Relaxed point defects in CsTiAlO4 (Pna21)

Each is one defect in a periodic cell, named by the atoms that it adds and removes. Nearby atoms may have rearranged, and its site needn't be the most stable one. Unless it was free, the lattice is the bulk crystal's, which may come from another functional.

One interstitial H atom (Al8Cs8HO32Ti8, charge +1), loosely relaxed in r2SCAN:
57
Lattice="9.0702 0 5.7121 -9.0702 0 5.7121 0 -9.9058 5.7121" pbc="T T T"
O -2.353 -0.307 2.627
O 2.356 -0.37 2.749
Cs -0.037 -6.957 4.284
Al -2.76 -4.118 4.295
Ti 2.757 -4.129 4.305
Ti -1.792 -0.786 4.267
Al 1.783 -0.822 4.322
O 0.036 -0.51 4.527
O -2.182 -2.494 4.644
O 2.084 -2.485 4.713
O 2.217 -5.308 5.586
O -2.185 -5.2 5.55
Cs -4.537 -2.059 7.026
Cs 4.596 -2.068 7.011
O -0.023 -9.172 7.093
Al -1.766 -9.096 7.104
Ti 1.765 -9.138 7.15
O -4.623 -5.842 7.147
Ti -2.829 -5.797 7.148
Al 2.82 -5.829 7.149
Cs -0.001 -3.042 7.097
O 4.569 -5.857 7.151
O -2.231 -7.468 7.514
O 2.297 -7.453 7.53
O -2.438 -0.205 8.343
O -6.938 -4.706 8.408
O -2.205 -4.682 8.447
O 2.19 -4.748 8.381
O 2.462 -0.249 8.444
O 6.929 -4.653 8.459
Cs -0.037 -6.859 9.791
O 0.046 -0.549 9.848
Cs -4.613 -7.784 9.923
Cs 4.542 -7.827 9.877
Ti -1.738 -0.744 9.944
Al -2.77 -4.077 9.99
Ti 2.772 -4.118 9.985
O 4.566 -4.062 10.013
O -4.52 -4.024 10.014
Al 1.773 -0.778 9.983
O -2.169 -2.463 10.296
O 2.124 -2.454 10.291
O -2.507 -9.596 11.241
O -6.626 -9.698 11.266
O 2.495 -9.679 11.279
O 6.66 -9.583 11.262
O 2.127 -5.213 11.298
O -2.143 -5.125 11.253
H -0.017 -9.853 11.469
O -0.059 -9.416 12.484
Cs 0.012 -2.96 12.688
Al -1.822 -9.101 12.782
Ti 1.807 -9.119 12.844
Ti -2.71 -5.769 12.852
Al 2.707 -5.769 12.851
O -2.014 -7.429 13.164
O 2.108 -7.395 13.193

One interstitial H atom (Al8Cs8HO32Ti8, charge -1), loosely relaxed in r2SCAN:
57
Lattice="9.0702 0 5.7121 -9.0702 0 5.7121 0 -9.9058 5.7121" pbc="T T T"
O -2.324 -0.153 2.642
O 2.487 -0.097 2.784
O 0.068 -0.695 4.244
Cs 0.015 -6.897 4.292
Al -2.816 -4.064 4.289
Ti -1.727 -0.74 4.256
Al 1.819 -0.713 4.279
Ti 2.789 -4.082 4.383
O -2.327 -2.412 4.617
O 2.306 -2.35 4.625
O -2.172 -5.088 5.569
O -6.638 -0.365 5.607
O 2.075 -5.095 5.713
O 2.542 -7.567 6.72
Ti 1.853 -9.194 6.976
O 0.052 -9.094 7.027
Cs 0.115 -2.926 7.032
Cs -4.532 -2.132 7.043
Cs 4.655 -1.863 7.003
Al -1.689 -8.996 7.106
O 4.614 -5.879 7.074
O -4.567 -5.751 7.202
Al 2.836 -5.803 7.175
Ti -2.773 -5.699 7.177
O -2.118 -7.353 7.517
H 2.984 -4.007 7.821
O -2.471 -0.174 8.351
O -6.909 -4.687 8.498
O 6.924 -4.608 8.476
O -2.168 -4.544 8.456
O 2.458 -0.221 8.477
O 2.187 -5.898 8.825
Ti 2.728 -4.349 9.739
Cs 4.492 -7.838 9.793
O 1.814 -2.743 9.758
Al 1.711 -1.011 9.859
O -0.004 -0.635 9.892
Cs -4.658 -7.874 9.959
Al -2.744 -4.052 10.035
O 4.512 -4.132 10.008
Ti -1.785 -0.7 9.962
Cs -0.058 -7.078 10.065
O -4.485 -4.16 10.09
O -2.302 -2.391 10.369
O 2.449 -9.589 11.272
O -2.37 -9.51 11.254
O 6.703 -9.463 11.265
O -2.037 -5.074 11.274
O 2.153 -5.005 11.409
Cs 0.118 -2.972 12.58
O -0.004 -9.28 12.799
Al -1.737 -9.066 12.83
Ti 1.771 -9.06 12.875
Ti -2.691 -5.731 12.853
Al 2.748 -5.692 12.885
O -2.016 -7.385 13.194
O 2.174 -7.323 13.207

One interstitial H atom (Al8Cs8HO32Ti8, atomic moments summing to 0.8 μB), loosely relaxed in r2SCAN:
57
Lattice="9.0702 0 5.7121 -9.0702 0 5.7121 0 -9.9058 5.7121" pbc="T T T"
O -2.397 -0.338 2.58
O 2.37 -0.404 2.765
Ti -1.823 -0.806 4.235
Cs -0.056 -7.004 4.277
Al -2.784 -4.13 4.3
Ti 2.772 -4.108 4.298
Al 1.746 -0.842 4.342
O -0.016 -0.594 4.38
O -2.236 -2.507 4.667
O 2.035 -2.52 4.738
O 2.24 -5.354 5.532
O -2.208 -5.217 5.552
Cs -4.546 -2.067 7.032
Cs 4.505 -1.99 6.951
O -0.025 -9.253 7.09
Al -1.765 -9.123 7.09
Al 2.785 -5.845 7.129
Cs 0.001 -2.942 7.104
Ti 1.763 -9.178 7.179
O -4.618 -5.864 7.162
O 4.535 -5.865 7.158
Ti -2.827 -5.817 7.157
O -2.196 -7.484 7.513
O 2.25 -7.463 7.526
O -6.868 -4.53 8.341
O -2.345 -0.222 8.288
O 2.156 -4.752 8.353
O -2.207 -4.687 8.448
O 6.913 -4.655 8.466
O 2.687 -0.261 8.549
O 0.119 -0.56 9.829
Cs -4.656 -7.817 9.916
Cs -0.033 -6.925 9.862
Ti -1.667 -0.733 9.905
Cs 4.43 -7.899 9.951
Ti 2.748 -4.156 9.975
Al -2.757 -4.055 9.988
O 4.54 -4.101 10.004
O -4.501 -3.943 10.018
Al 1.855 -0.797 9.982
O -2.101 -2.456 10.258
O 2.108 -2.499 10.313
O -2.519 -9.582 11.199
O 6.707 -9.563 11.212
O -6.591 -9.764 11.332
O 2.429 -9.746 11.285
O 2.144 -5.276 11.287
O -2.166 -5.11 11.26
H 0.017 -9.705 11.452
O -0.046 -9.264 12.365
Al -1.79 -9.079 12.72
Cs 0.01 -2.907 12.727
Ti -2.746 -5.761 12.857
Al 2.701 -5.747 12.887
Ti 1.913 -9.043 12.989
O -2.07 -7.423 13.148
O 2.039 -7.258 13.432
